Relaxed structures from a DFT study of interstitial C near the interface of SiO2 on 4H-SiC(11-20)

They can include metastable forms and reference structures, such as a clean host or a free molecule. Learned potentials proposed many of the starting structures, and made any amorphous part.

A periodic cell (C81H4O57Si106, charge -2), relaxed in r2SCAN:
248
Lattice="10.6618 0 0 0 10.0772 0 0.455 0.5969 26.1351" pbc="T T T"
C 8.088 2.116 0.51
Si 2.794 0.155 0.616
C 2.807 2.079 0.573
C 6.405 9.521 0.617
Si 8.104 0.214 0.715
Si 1 2.631 0.749
C 0.914 4.529 0.75
Si 4.556 5.19 0.717
C 4.54 7.079 0.662
C 10.039 7.223 0.734
Si 6.33 7.625 0.662
C 1.076 9.515 0.748
Si 6.313 2.726 0.762
C 6.321 4.598 0.801
Si 9.904 5.353 0.772
Si 1.166 7.67 0.877
Si 9.002 2.729 2.129
Si 5.431 0.149 2.163
Si 0.112 0.17 2.217
C 5.443 2.037 2.242
C 0.1 2.053 2.237
Si 3.678 2.667 2.181
C 3.666 4.55 2.224
C 9.008 4.619 2.246
C 7.256 7.106 2.21
Si 9.032 7.769 2.231
C 3.659 9.616 2.185
C 9 9.657 2.218
Si 1.893 5.159 2.268
Si 7.231 5.222 2.3
Si 3.704 7.711 2.251
C 1.968 7.029 2.352
Si 2.782 0.164 3.746
C 2.773 2.056 3.724
C 8.112 2.084 3.699
C 1.01 9.605 3.746
C 6.339 9.612 3.713
Si 8.11 0.191 3.754
Si 0.991 2.677 3.78
Si 6.33 2.679 3.777
C 0.996 4.558 3.782
C 6.328 4.569 3.794
Si 4.557 5.195 3.778
Si 9.891 5.208 3.793
C 4.595 7.096 3.765
C 9.898 7.11 3.766
Si 1.019 7.715 3.811
Si 6.361 7.728 3.762
Si 0.114 0.163 5.302
Si 5.444 0.161 5.285
C 0.105 2.052 5.296
C 5.44 2.054 5.298
Si 3.661 2.679 5.291
Si 8.994 2.687 5.282
C 3.665 4.568 5.298
C 8.993 4.573 5.301
Si 1.889 5.197 5.314
Si 7.219 5.201 5.329
C 1.903 7.093 5.318
C 7.233 7.098 5.294
Si 3.679 7.718 5.309
Si 9.004 7.726 5.31
C 3.669 9.608 5.279
C 8.994 9.618 5.282
Si 2.776 0.161 6.84
Si 8.107 0.163 6.836
C 2.771 2.056 6.82
C 8.1 2.057 6.811
Si 0.991 2.683 6.848
C 0.996 4.567 6.814
C 6.325 4.568 6.844
Si 9.886 5.198 6.844
C 4.563 7.094 6.83
C 9.892 7.096 6.828
Si 6.336 7.719 6.842
C 0.999 9.608 6.827
C 6.33 9.607 6.817
Si 6.324 2.679 6.852
Si 4.55 5.199 6.855
Si 1.009 7.718 6.853
C 5.431 2.054 8.377
C 10.764 2.055 8.371
Si 3.652 2.683 8.384
Si 8.99 2.68 8.372
C 3.655 4.569 8.371
C 8.986 4.566 8.355
Si 1.877 5.196 8.366
Si 7.214 5.197 8.392
C 1.895 7.091 8.354
C 7.226 7.094 8.363
Si 3.665 7.713 8.383
Si 9.005 7.714 8.38
C 3.664 9.605 8.368
C 8.995 9.604 8.358
Si 5.437 10.237 8.379
Si 10.771 10.243 8.387
C 8.087 2.042 9.89
C 2.768 2.052 9.906
Si 0.989 2.691 9.937
Si 6.315 2.679 9.934
C 1.007 4.568 9.854
C 6.3 4.565 9.905
Si 4.535 5.192 9.938
Si 9.897 5.189 9.898
C 4.567 7.089 9.898
C 9.899 7.089 9.89
Si 1.016 7.724 9.91
Si 6.333 7.716 9.912
C 0.997 9.607 9.9
C 6.327 9.607 9.905
Si 2.77 10.234 9.93
Si 8.108 10.228 9.911
C 10.737 1.998 11.45
Si 8.98 2.663 11.431
C 8.916 4.543 11.368
Si 7.187 5.196 11.444
C 1.925 7.112 11.371
C 7.239 7.093 11.423
Si 3.666 7.71 11.444
Si 9.028 7.709 11.445
C 8.994 9.592 11.432
C 5.432 2.063 11.481
Si 3.648 2.685 11.457
C 3.683 4.55 11.482
Si 1.914 5.22 11.492
C 3.672 9.605 11.46
Si 5.434 10.248 11.462
Si 10.791 10.18 11.491
C 0.812 4.418 12.7
Si 9.839 5.172 12.867
C 9.897 7.05 12.942
C 2.738 2.045 12.953
C 8.073 2.037 12.977
Si 0.972 2.649 12.987
Si 6.324 2.712 13.037
C 6.354 4.594 13.039
C 4.615 7.073 12.953
Si 6.371 7.731 12.958
C 1.019 9.539 13.023
C 6.321 9.627 12.982
Si 2.753 10.218 13.017
Si 8.102 10.209 12.977
Si 4.518 5.19 13.077
Si 1.156 7.343 13.133
C 1.544 5.491 13.425
Si 8.987 2.716 14.415
C 9.027 9.524 14.445
C 10.709 2.009 14.548
Si 3.563 2.646 14.492
C 9.079 4.593 14.472
Si 7.33 5.301 14.512
C 7.285 7.164 14.502
Si 9.059 7.668 14.471
Si 3.912 7.773 14.497
C 3.783 9.617 14.524
Si 10.732 10.194 14.483
C 5.373 2.07 14.585
Si 5.501 10.268 14.573
C 3.839 4.526 14.752
C 2.203 7.393 14.835
Si 2.213 5.541 15.016
H 8.537 9.89 15.353
H 2.883 2.132 15.691
O 9.752 6.916 15.813
O 4.852 7.352 15.82
O 6.294 9.531 15.827
O 8.458 2.306 15.943
O 0.343 2.475 15.946
O 5.611 2.662 15.914
O 6.559 5.007 15.931
Si 10.114 5.312 15.907
O 0.606 9.623 15.925
O 3.159 9.745 15.874
Si 5.134 4.245 16.038
Si 6.39 7.884 15.972
O 1.069 5.123 16.136
Si 1.899 8.662 16.068
Si 9.686 2.81 16.897
O 9.577 4.418 17.194
O 7.04 7.575 17.449
O 4.473 4.602 17.474
O 1.746 7.887 17.482
O 9.688 2.06 18.316
Si 7.252 8.177 18.934
Si 4.618 4.275 19.02
O 8.697 8.929 19.022
Si 1.812 7.896 19.061
O 5.94 9.109 19.215
O 4.179 2.762 19.311
O 3.408 7.998 19.378
O 6.163 4.414 19.453
O 0.746 9.027 19.547
O 3.711 10.413 19.692
Si 9.346 2.156 19.877
O 3.715 5.242 19.921
O 1.423 6.536 19.873
Si 4.495 9.046 19.929
Si 9.899 9.282 20.068
O 1.786 2.114 20.21
O 7.794 2.482 20.158
O 7.278 7.117 20.161
Si 3.359 1.771 20.251
O 9.728 0.737 20.519
O 10.204 3.272 20.672
Si 6.929 3.724 20.692
Si 2.478 5.738 20.814
Si 1.01 3.043 21.282
O 7.815 4.88 21.372
O 9.737 8.448 21.432
O 1.717 4.48 21.471
O 4.71 8.696 21.495
Si 7.229 6.364 21.588
O 3.737 1.834 21.82
O 5.874 3.261 21.805
O 3.076 6.647 22.025
O 5.702 6.353 22.15
Si 4.473 7.379 22.403
Si 5.025 2.232 22.686
O 1.002 2.32 22.747
O 8.134 7.006 22.764
Si 8.992 8.366 22.845
O 5.897 0.927 22.997
O 7.98 9.578 23.151
Si 7.187 0.668 23.934
O 8.076 2.029 23.923
O 4.457 7.866 23.939
O 10.033 3.776 24.037
O 10.138 8.28 23.985
O 4.548 2.915 24.054
Si 0.853 3.134 24.138
O 2.224 4.014 24.321
O 7.583 4.561 24.426
Si 8.638 3.307 24.745
Si 3.628 3.67 25.126
Si 3.964 8.346 25.388
Si 10.294 8.984 25.42
O 6.465 10.482 25.386
O 4.299 5.104 25.526
Si 7.752 5.797 25.497
O 7.431 7.421 25.458
O 0.959 9.957 25.519
O 3.864 9.986 25.473
O 9.137 10.118 25.524
O 0.754 2.445 25.605
H 6.005 2.89 25.729
O 9.363 5.659 25.663
O 2.466 7.747 25.686
H 1.89 5.524 26.012

A periodic cell (C81H4O57Si106, charge -2), relaxed in r2SCAN:
248
Lattice="10.6618 0 0 0 10.0772 0 0.455 0.5969 26.1351" pbc="T T T"
C 8.1 2.12 0.517
Si 2.803 0.16 0.616
C 2.815 2.084 0.583
C 4.546 7.084 0.647
C 6.417 9.524 0.619
Si 8.116 0.217 0.716
Si 4.567 5.193 0.715
C 10.047 7.23 0.737
Si 6.339 7.629 0.662
Si 1.011 2.639 0.762
Si 6.325 2.731 0.765
C 0.927 4.537 0.768
C 6.333 4.604 0.808
Si 9.915 5.36 0.781
C 1.084 9.522 0.753
Si 1.173 7.677 0.885
Si 9.014 2.736 2.137
Si 0.123 0.178 2.224
Si 5.443 0.157 2.163
C 5.455 2.045 2.248
Si 3.689 2.675 2.186
C 3.679 4.559 2.23
C 7.265 7.113 2.213
Si 3.714 7.718 2.245
Si 9.042 7.778 2.233
C 3.67 9.623 2.186
C 9.011 9.665 2.223
C 0.112 2.062 2.251
C 9.021 4.628 2.258
Si 1.905 5.168 2.285
Si 7.243 5.23 2.306
C 1.978 7.039 2.362
Si 2.795 0.174 3.748
C 2.786 2.066 3.732
C 8.125 2.095 3.709
C 6.351 9.623 3.716
Si 8.121 0.202 3.758
Si 1.004 2.687 3.793
Si 6.342 2.689 3.783
C 1.01 4.569 3.807
C 6.341 4.579 3.803
Si 4.57 5.206 3.783
Si 9.903 5.22 3.804
C 4.605 7.106 3.763
C 9.909 7.122 3.773
Si 1.03 7.726 3.822
Si 6.373 7.738 3.764
C 1.022 9.616 3.755
Si 0.126 0.175 5.31
Si 5.456 0.173 5.287
C 0.12 2.067 5.314
C 5.454 2.066 5.305
Si 3.675 2.69 5.298
Si 9.008 2.701 5.293
C 3.679 4.58 5.309
C 9.01 4.587 5.317
Si 1.905 5.21 5.341
Si 7.233 5.214 5.337
C 1.914 7.106 5.336
C 7.245 7.111 5.297
Si 3.692 7.73 5.309
Si 9.016 7.741 5.315
C 3.681 9.62 5.282
C 9.006 9.632 5.288
Si 2.79 0.174 6.843
Si 8.118 0.18 6.84
C 2.786 2.069 6.828
C 8.116 2.074 6.823
C 4.575 7.107 6.829
C 9.905 7.114 6.837
Si 6.349 7.733 6.844
C 1.011 9.624 6.838
C 6.342 9.622 6.819
Si 1.008 2.695 6.867
Si 6.337 2.693 6.86
C 1.013 4.583 6.861
C 6.342 4.582 6.853
Si 4.567 5.211 6.864
Si 9.9 5.217 6.86
Si 1.02 7.735 6.871
C 5.448 2.069 8.385
C 10.78 2.077 8.396
Si 3.67 2.693 8.394
Si 9.003 2.7 8.386
C 3.677 4.58 8.385
C 9.008 4.587 8.373
Si 1.907 5.216 8.413
Si 7.229 5.214 8.402
C 1.909 7.112 8.385
C 7.238 7.11 8.364
Si 3.684 7.729 8.382
Si 9.013 7.737 8.385
C 3.673 9.62 8.367
C 9.004 9.627 8.364
Si 5.447 10.252 8.381
Si 10.783 10.259 8.394
C 2.78 2.063 9.911
C 8.108 2.073 9.907
C 1.025 4.596 9.936
C 6.335 4.579 9.918
Si 9.912 5.218 9.915
C 4.568 7.098 9.885
C 9.915 7.114 9.897
Si 1.026 7.738 9.938
Si 6.34 7.729 9.914
C 1.004 9.632 9.918
C 6.332 9.621 9.902
Si 2.782 10.251 9.932
Si 8.106 10.256 9.914
Si 1.013 2.712 9.959
Si 6.328 2.694 9.952
Si 4.558 5.203 9.956
C 9.007 4.585 11.407
C 7.269 7.106 11.403
Si 9.017 7.746 11.434
C 3.666 9.605 11.447
C 9 9.637 11.428
C 5.438 2.062 11.484
C 10.775 2.109 11.499
Si 3.661 2.68 11.481
Si 9 2.707 11.453
C 3.667 4.55 11.475
Si 1.917 5.232 11.521
Si 7.242 5.213 11.453
C 1.908 7.127 11.463
Si 3.706 7.716 11.461
Si 5.43 10.245 11.467
Si 10.771 10.297 11.463
C 4.682 7.058 12.847
Si 9.895 5.236 12.927
Si 6.358 7.731 12.928
C 2.75 2.005 12.959
C 8.088 2.053 12.969
C 0.98 4.632 13.022
C 6.389 4.578 12.981
C 9.891 7.124 12.96
Si 0.99 7.821 12.982
C 6.327 9.603 12.957
C 0.96 9.679 12.984
Si 2.78 10.176 13.034
Si 8.077 10.235 12.973
Si 1.035 2.744 13.086
Si 6.314 2.684 13.064
Si 4.542 5.16 13.059
Si 8.968 2.746 14.415
C 9.018 4.617 14.441
Si 3.657 2.434 14.515
Si 7.284 5.279 14.459
C 7.229 7.135 14.483
Si 3.792 7.283 14.494
C 1.816 7.379 14.518
Si 8.974 7.705 14.501
C 3.739 9.345 14.495
C 8.981 9.562 14.455
Si 10.678 10.261 14.512
C 5.46 1.855 14.605
C 10.708 2.069 14.583
C 3.418 5.401 14.553
Si 1.706 5.546 14.559
Si 5.457 10.081 14.571
C 4.189 4.139 14.666
H 8.466 9.936 15.346
H 2.909 1.837 15.649
O 3.08 9.442 15.819
O 6.279 9.423 15.845
O 8.452 2.318 15.934
O 6.668 4.852 15.918
O 0.823 5.106 15.857
Si 9.892 5.334 15.92
O 9.595 6.947 15.865
O 4.8 7.264 15.887
Si 1.725 8.504 15.934
O 0.556 9.637 15.923
O 5.745 2.382 15.96
O 0.324 2.467 15.997
Si 5.308 3.973 16.039
Si 6.316 7.784 15.989
Si 9.652 2.814 16.919
O 9.491 4.422 17.226
O 1.6 7.677 17.333
O 4.59 4.413 17.429
O 7.03 7.448 17.442
O 9.634 2.066 18.332
Si 1.751 7.802 18.912
Si 7.228 8.085 18.908
Si 4.656 4.242 18.997
O 8.656 8.869 19.003
O 3.336 8.017 19.199
O 5.912 9.01 19.158
O 4.111 2.798 19.412
O 0.693 8.935 19.414
O 6.194 4.344 19.473
O 3.765 10.41 19.622
O 3.783 5.324 19.805
O 1.426 6.469 19.801
Si 4.448 8.989 19.826
Si 9.338 2.112 19.905
Si 9.883 9.218 20.015
O 1.76 1.964 20.245
O 7.274 7.056 20.166
Si 3.351 1.707 20.272
O 7.798 2.424 20.257
O 9.74 0.673 20.48
O 10.218 3.22 20.69
Si 6.922 3.678 20.743
Si 2.515 5.696 20.723
Si 1.034 2.979 21.271
O 1.815 4.387 21.354
O 7.794 4.842 21.431
O 9.761 8.409 21.406
O 4.627 8.63 21.399
Si 7.223 6.338 21.607
O 3.73 1.722 21.845
O 5.83 3.233 21.831
O 3.065 6.581 21.977
O 5.699 6.353 22.178
Si 4.437 7.353 22.366
Si 5.006 2.174 22.7
O 1.023 2.323 22.767
O 8.142 7.003 22.763
Si 9.017 8.354 22.823
O 5.914 0.892 23.004
O 8.02 9.58 23.138
Si 7.213 0.654 23.931
O 8.084 2.028 23.929
O 4.4 7.882 23.895
O 10.041 3.779 24.043
O 10.156 8.282 23.977
O 4.524 2.861 24.069
Si 0.863 3.144 24.147
O 2.229 4.032 24.332
O 7.592 4.562 24.436
Si 8.647 3.307 24.748
Si 3.634 3.664 25.129
Si 3.96 8.35 25.367
Si 10.304 8.986 25.413
O 6.482 10.471 25.384
O 4.321 5.093 25.524
Si 7.765 5.801 25.502
O 7.445 7.425 25.461
O 0.966 9.964 25.525
O 3.868 9.991 25.471
O 9.146 10.119 25.525
O 0.764 2.458 25.618
H 6.017 2.89 25.733
O 9.376 5.661 25.672
O 2.468 7.749 25.695
H 1.908 5.532 26.034

A periodic cell (C81H4O57Si106, charge -2), relaxed in r2SCAN:
248
Lattice="10.6618 0 0 0 10.0772 0 0.455 0.5969 26.1351" pbc="T T T"
C 8.094 2.119 0.512
Si 2.798 0.16 0.614
C 2.814 2.083 0.571
C 6.409 9.524 0.609
Si 8.109 0.216 0.712
Si 4.561 5.193 0.711
C 4.543 7.082 0.65
C 10.043 7.227 0.736
Si 6.334 7.628 0.657
C 1.08 9.52 0.749
Si 1.008 2.636 0.755
Si 6.32 2.729 0.761
C 0.921 4.534 0.761
C 6.327 4.602 0.801
Si 9.91 5.357 0.777
Si 1.169 7.674 0.88
Si 9.009 2.733 2.133
Si 0.116 0.175 2.219
Si 5.438 0.152 2.158
C 5.451 2.041 2.243
C 0.108 2.058 2.243
Si 3.685 2.671 2.177
C 3.673 4.554 2.222
C 7.261 7.111 2.208
Si 3.71 7.715 2.241
Si 9.036 7.774 2.231
C 3.665 9.62 2.179
C 9.005 9.662 2.218
C 9.016 4.624 2.254
Si 1.9 5.164 2.277
Si 7.237 5.227 2.301
C 1.974 7.034 2.355
Si 2.789 0.169 3.738
C 2.781 2.061 3.72
C 8.121 2.09 3.705
C 1.016 9.61 3.747
C 6.346 9.617 3.711
Si 8.116 0.196 3.755
Si 1 2.681 3.785
Si 6.338 2.684 3.778
C 1.004 4.562 3.798
C 6.337 4.574 3.797
Si 4.565 5.201 3.773
Si 9.898 5.214 3.801
C 4.601 7.1 3.751
C 9.902 7.116 3.77
Si 1.023 7.72 3.813
Si 6.367 7.733 3.76
Si 0.12 0.168 5.303
Si 5.451 0.166 5.282
C 0.115 2.058 5.306
C 5.451 2.059 5.3
Si 3.671 2.683 5.284
Si 9.004 2.693 5.289
C 3.674 4.572 5.293
C 9.005 4.58 5.315
Si 1.9 5.202 5.331
Si 7.228 5.207 5.333
C 1.906 7.098 5.322
C 7.239 7.104 5.296
Si 3.684 7.723 5.29
Si 9.008 7.733 5.313
C 3.675 9.612 5.268
C 9 9.625 5.285
Si 2.787 0.165 6.826
Si 8.112 0.171 6.839
C 2.783 2.059 6.81
C 8.113 2.065 6.822
Si 4.563 5.203 6.845
C 4.566 7.095 6.796
C 9.893 7.105 6.837
Si 6.336 7.723 6.844
C 1.007 9.614 6.83
C 6.337 9.613 6.817
Si 1.006 2.686 6.857
Si 6.335 2.685 6.855
C 1.009 4.572 6.85
C 6.34 4.574 6.851
Si 9.896 5.208 6.86
Si 1.012 7.724 6.856
Si 3.681 7.717 8.34
C 3.674 9.605 8.344
C 5.451 2.058 8.383
C 10.774 2.064 8.385
Si 3.669 2.684 8.369
Si 9.002 2.689 8.385
C 3.679 4.57 8.364
C 9.007 4.575 8.378
Si 1.903 5.202 8.401
Si 7.23 5.206 8.402
C 1.896 7.1 8.365
C 7.217 7.099 8.373
Si 8.983 7.725 8.381
C 8.998 9.616 8.364
Si 5.45 10.237 8.383
Si 10.775 10.251 8.384
C 4.569 7.092 9.835
C 2.77 2.035 9.866
C 8.12 2.062 9.919
Si 1.012 2.691 9.943
Si 6.338 2.684 9.948
C 1.02 4.571 9.925
C 6.356 4.575 9.927
Si 4.568 5.191 9.937
Si 9.909 5.206 9.924
C 9.864 7.1 9.889
Si 0.956 7.728 9.886
Si 6.338 7.716 9.947
C 0.994 9.619 9.905
C 6.347 9.604 9.911
Si 2.778 10.239 9.891
Si 8.121 10.24 9.926
Si 3.559 7.727 11.303
Si 3.669 2.643 11.41
C 3.694 4.478 11.411
C 1.801 7.104 11.363
C 3.671 9.608 11.405
C 5.452 2.034 11.472
C 10.783 2.076 11.506
Si 9.013 2.697 11.469
C 9.038 4.583 11.455
Si 1.964 5.219 11.476
Si 7.243 5.201 11.49
C 7.27 7.106 11.48
Si 9.049 7.726 11.479
C 9.019 9.617 11.451
Si 5.448 10.22 11.462
Si 10.797 10.248 11.482
C 3.946 6.846 12.719
C 2.75 2.003 12.9
C 8.11 2.047 12.998
Si 6.344 2.683 13.029
C 6.388 4.538 13.005
C 1.1 4.629 13.039
Si 4.55 5.177 13.038
Si 9.965 5.236 12.982
C 9.976 7.117 13.023
Si 1.13 7.72 13.026
C 1.027 9.605 13.015
C 6.34 9.64 13.001
Si 2.8 10.191 12.984
Si 8.113 10.236 12.997
Si 1.05 2.733 13.059
Si 6.56 7.769 13.118
C 5.15 6.88 13.609
Si 3.572 2.561 14.436
Si 8.992 2.749 14.442
C 9.047 4.621 14.496
Si 7.263 5.344 14.502
C 3.749 9.507 14.491
C 9.036 9.572 14.467
Si 10.731 10.234 14.516
C 5.373 2.03 14.561
C 10.742 2.046 14.585
C 3.714 4.436 14.614
Si 2.038 5.334 14.59
C 2.065 7.216 14.644
Si 3.93 7.646 14.595
Si 9.13 7.712 14.61
Si 5.471 10.217 14.598
C 7.419 7.196 14.675
H 8.54 9.954 15.367
H 2.887 1.997 15.614
O 1.009 4.971 15.817
O 3.004 9.555 15.778
O 5.511 2.683 15.878
O 6.413 5.026 15.871
Si 10.081 5.294 15.916
O 9.874 6.921 15.903
O 0.537 9.512 15.914
O 6.273 9.524 15.859
O 8.469 2.339 15.97
O 0.36 2.399 16.012
Si 4.987 4.264 15.968
Si 1.762 8.443 15.984
Si 6.306 7.867 16.069
O 4.717 7.452 16.15
Si 9.706 2.794 16.937
O 9.65 4.409 17.236
O 4.366 4.572 17.434
O 1.681 7.701 17.42
O 7.045 7.561 17.512
O 9.677 2.048 18.35
Si 4.583 4.258 18.976
Si 1.778 7.833 18.999
Si 7.224 8.198 18.97
O 8.661 8.965 19.053
O 5.905 9.127 19.221
O 4.136 2.752 19.299
O 3.369 7.989 19.305
O 6.141 4.373 19.389
O 0.712 8.979 19.463
O 3.655 10.397 19.669
Si 9.336 2.14 19.914
O 3.722 5.238 19.911
O 1.411 6.502 19.868
Si 4.443 9.031 19.892
Si 9.899 9.271 20.062
Si 3.331 1.754 20.242
O 1.756 2.092 20.219
O 7.782 2.465 20.18
O 7.254 7.153 20.207
O 9.756 0.725 20.542
O 10.186 3.264 20.708
Si 6.896 3.719 20.658
Si 2.477 5.716 20.805
Si 1 3.027 21.297
O 7.774 4.88 21.342
O 9.76 8.432 21.43
O 1.726 4.455 21.469
O 4.65 8.674 21.46
Si 7.214 6.364 21.608
O 3.73 1.802 21.808
O 5.834 3.269 21.774
O 3.062 6.621 22.023
O 5.694 6.36 22.182
Si 4.448 7.375 22.395
Si 5.015 2.225 22.667
O 1.006 2.308 22.765
O 8.149 6.99 22.772
Si 9.004 8.356 22.839
O 5.911 0.934 22.979
O 7.989 9.57 23.143
Si 7.196 0.665 23.921
O 8.087 2.026 23.922
O 4.433 7.883 23.924
O 4.541 2.905 24.041
O 10.04 3.779 24.041
O 10.146 8.28 23.985
Si 0.857 3.134 24.146
O 2.225 4.019 24.328
O 7.59 4.561 24.427
Si 8.644 3.306 24.744
Si 3.635 3.668 25.119
Si 3.961 8.353 25.381
Si 10.299 8.986 25.419
O 6.471 10.48 25.374
O 4.31 5.101 25.519
Si 7.759 5.798 25.495
O 7.439 7.422 25.456
O 0.964 9.961 25.522
O 3.864 9.993 25.469
O 9.143 10.119 25.523
O 0.756 2.45 25.616
H 6.012 2.89 25.728
O 9.37 5.66 25.669
O 2.466 7.75 25.69
H 1.901 5.53 26.026

A periodic cell (C81H4O57Si106, charge -1, net moment 1 μB), relaxed in r2SCAN:
248
Lattice="10.6618 0 0 0 10.0772 0 0.455 0.5969 26.1351" pbc="T T T"
C 8.088 2.112 0.51
Si 2.795 0.152 0.614
C 2.809 2.075 0.571
C 6.405 9.518 0.615
Si 8.105 0.211 0.712
Si 1.002 2.627 0.746
Si 4.558 5.188 0.716
C 4.541 7.075 0.664
C 10.04 7.219 0.735
Si 6.33 7.622 0.66
C 1.077 9.511 0.749
Si 6.315 2.722 0.758
C 0.916 4.525 0.752
C 6.321 4.594 0.801
Si 9.905 5.349 0.769
Si 1.167 7.666 0.877
Si 9.004 2.725 2.124
Si 5.433 0.145 2.159
Si 0.112 0.166 2.215
C 0.102 2.049 2.237
C 5.444 2.033 2.243
Si 3.68 2.663 2.176
C 3.668 4.546 2.226
C 9.01 4.615 2.247
C 7.257 7.103 2.211
Si 3.705 7.708 2.25
Si 9.033 7.766 2.228
C 3.66 9.612 2.187
C 9.001 9.653 2.219
Si 1.894 5.155 2.266
Si 7.232 5.218 2.296
C 1.969 7.025 2.356
Si 2.784 0.16 3.742
C 2.775 2.052 3.725
C 8.114 2.08 3.7
C 1.011 9.601 3.749
C 6.34 9.608 3.714
Si 8.111 0.187 3.75
Si 0.993 2.672 3.775
Si 6.332 2.674 3.772
C 0.997 4.553 3.785
C 6.33 4.564 3.795
Si 4.559 5.191 3.774
Si 9.891 5.204 3.788
C 4.596 7.091 3.768
C 9.899 7.106 3.769
Si 1.02 7.711 3.81
Si 6.363 7.724 3.759
Si 0.115 0.156 5.298
Si 5.446 0.157 5.28
C 0.107 2.046 5.298
C 5.442 2.05 5.298
Si 3.663 2.673 5.285
Si 8.995 2.682 5.276
C 3.666 4.564 5.301
C 8.995 4.569 5.302
Si 1.891 5.192 5.309
Si 7.22 5.198 5.323
C 1.904 7.088 5.325
C 7.234 7.094 5.297
Si 3.681 7.714 5.306
Si 9.005 7.723 5.306
C 3.67 9.603 5.282
C 8.995 9.613 5.284
Si 8.109 0.158 6.831
C 2.773 2.05 6.821
C 8.102 2.052 6.812
Si 0.994 2.672 6.841
Si 6.325 2.675 6.845
C 0.995 4.559 6.817
C 6.327 4.564 6.845
Si 4.554 5.194 6.849
Si 9.884 5.195 6.836
C 4.564 7.089 6.835
C 9.893 7.092 6.832
Si 6.338 7.716 6.839
C 1.002 9.601 6.832
C 6.332 9.604 6.819
Si 2.779 10.232 6.835
Si 1.009 7.714 6.854
Si 1.884 5.191 8.347
C 10.764 2.042 8.37
C 5.434 2.05 8.377
Si 3.656 2.674 8.375
Si 8.989 2.673 8.365
C 3.659 4.563 8.376
C 8.986 4.561 8.353
Si 7.212 5.195 8.384
C 1.895 7.085 8.37
C 7.227 7.091 8.367
Si 3.669 7.71 8.38
Si 9.005 7.711 8.376
C 3.666 9.601 8.37
C 8.996 9.599 8.362
Si 5.441 10.233 8.374
Si 10.773 10.229 8.384
C 0.993 4.545 9.834
C 2.771 2.048 9.906
C 8.09 2.042 9.892
Si 0.987 2.66 9.922
Si 6.317 2.676 9.928
C 6.304 4.563 9.909
Si 4.542 5.196 9.933
Si 9.881 5.188 9.886
C 4.567 7.09 9.904
C 9.9 7.085 9.897
Si 1.017 7.714 9.925
Si 6.337 7.718 9.91
C 1.003 9.597 9.912
C 6.328 9.608 9.908
Si 2.777 10.227 9.927
Si 8.11 10.228 9.908
Si 8.979 2.659 11.429
C 8.927 4.543 11.372
Si 1.891 5.194 11.358
Si 7.192 5.2 11.44
C 1.927 7.078 11.41
C 7.242 7.096 11.428
Si 9.026 7.72 11.443
C 8.997 9.6 11.435
C 10.744 2.007 11.458
C 5.431 2.065 11.481
Si 3.651 2.679 11.455
C 3.667 4.56 11.489
Si 3.675 7.706 11.451
C 3.672 9.6 11.464
Si 5.436 10.247 11.461
Si 10.794 10.181 11.493
C 0.86 4.47 12.716
Si 9.833 5.203 12.857
C 9.895 7.074 12.948
C 2.738 2.049 12.951
C 8.073 2.041 12.976
Si 0.981 2.654 12.992
Si 6.325 2.708 13.035
C 6.363 4.593 13.036
C 4.619 7.075 12.959
Si 6.377 7.739 12.962
C 1.022 9.535 13.029
C 6.322 9.633 12.984
Si 2.759 10.219 13.018
Si 8.104 10.214 12.979
Si 4.556 5.195 13.072
Si 1.139 7.395 13.155
C 1.405 5.497 13.547
Si 8.983 2.723 14.413
C 10.711 2.029 14.542
Si 3.561 2.651 14.492
C 9.091 4.601 14.461
Si 7.335 5.31 14.511
C 7.285 7.171 14.506
Si 9.053 7.682 14.484
Si 3.916 7.782 14.505
C 9.029 9.538 14.453
C 3.784 9.625 14.525
Si 10.735 10.206 14.49
C 5.369 2.079 14.582
Si 5.504 10.274 14.576
C 3.829 4.544 14.737
C 2.203 7.405 14.85
Si 2.228 5.559 15.093
H 8.538 9.907 15.36
H 2.875 2.149 15.692
O 9.753 6.922 15.814
O 4.852 7.355 15.821
O 6.294 9.536 15.827
O 8.456 2.31 15.935
O 0.338 2.499 15.934
O 5.593 2.678 15.906
O 6.56 5.01 15.922
Si 10.104 5.319 15.926
O 0.616 9.643 15.929
O 3.169 9.761 15.875
Si 5.129 4.263 16.04
Si 6.391 7.89 15.986
Si 1.909 8.683 16.091
O 1.064 5.14 16.182
Si 9.679 2.809 16.902
O 9.554 4.419 17.191
O 7.045 7.575 17.45
O 4.458 4.621 17.463
O 1.749 7.898 17.489
O 9.697 2.056 18.31
Si 7.254 8.178 18.943
Si 4.606 4.286 19.017
O 8.699 8.928 19.017
Si 1.81 7.905 19.075
O 5.94 9.106 19.209
O 4.146 2.778 19.293
O 6.156 4.41 19.432
O 3.406 8.01 19.379
O 0.742 9.037 19.546
O 3.727 10.424 19.683
Si 9.345 2.157 19.877
O 3.716 5.266 19.911
O 1.42 6.542 19.875
Si 4.498 9.052 19.934
O 7.792 2.488 20.131
Si 9.895 9.284 20.073
Si 3.353 1.775 20.247
O 1.776 2.099 20.209
O 7.279 7.114 20.162
O 9.719 0.739 20.519
O 10.204 3.274 20.666
Si 6.925 3.723 20.676
Si 2.477 5.742 20.817
Si 1.009 3.039 21.28
O 7.81 4.877 21.36
O 9.732 8.446 21.432
O 1.725 4.473 21.459
O 4.712 8.697 21.497
Si 7.228 6.359 21.59
O 3.733 1.841 21.813
O 5.871 3.254 21.786
O 3.074 6.649 22.026
O 5.7 6.351 22.146
Si 4.473 7.378 22.404
Si 5.024 2.233 22.679
O 0.999 2.319 22.745
O 8.136 6.998 22.764
Si 8.989 8.36 22.848
O 5.894 0.927 22.994
O 7.975 9.57 23.153
Si 7.183 0.664 23.931
O 8.075 2.023 23.922
O 4.46 7.862 23.941
O 4.553 2.921 24.047
O 10.033 3.773 24.038
O 10.138 8.275 23.985
Si 0.852 3.131 24.137
O 2.223 4.011 24.322
O 7.581 4.556 24.426
Si 8.637 3.302 24.741
Si 3.63 3.669 25.121
Si 3.965 8.342 25.388
Si 10.296 8.98 25.418
O 6.464 10.479 25.386
O 4.298 5.102 25.528
Si 7.752 5.793 25.493
O 7.432 7.417 25.458
O 0.963 9.952 25.522
O 3.865 9.982 25.474
O 9.14 10.114 25.525
O 0.754 2.441 25.606
H 6.004 2.882 25.729
O 9.363 5.655 25.663
O 2.469 7.74 25.691
H 1.893 5.521 26.015
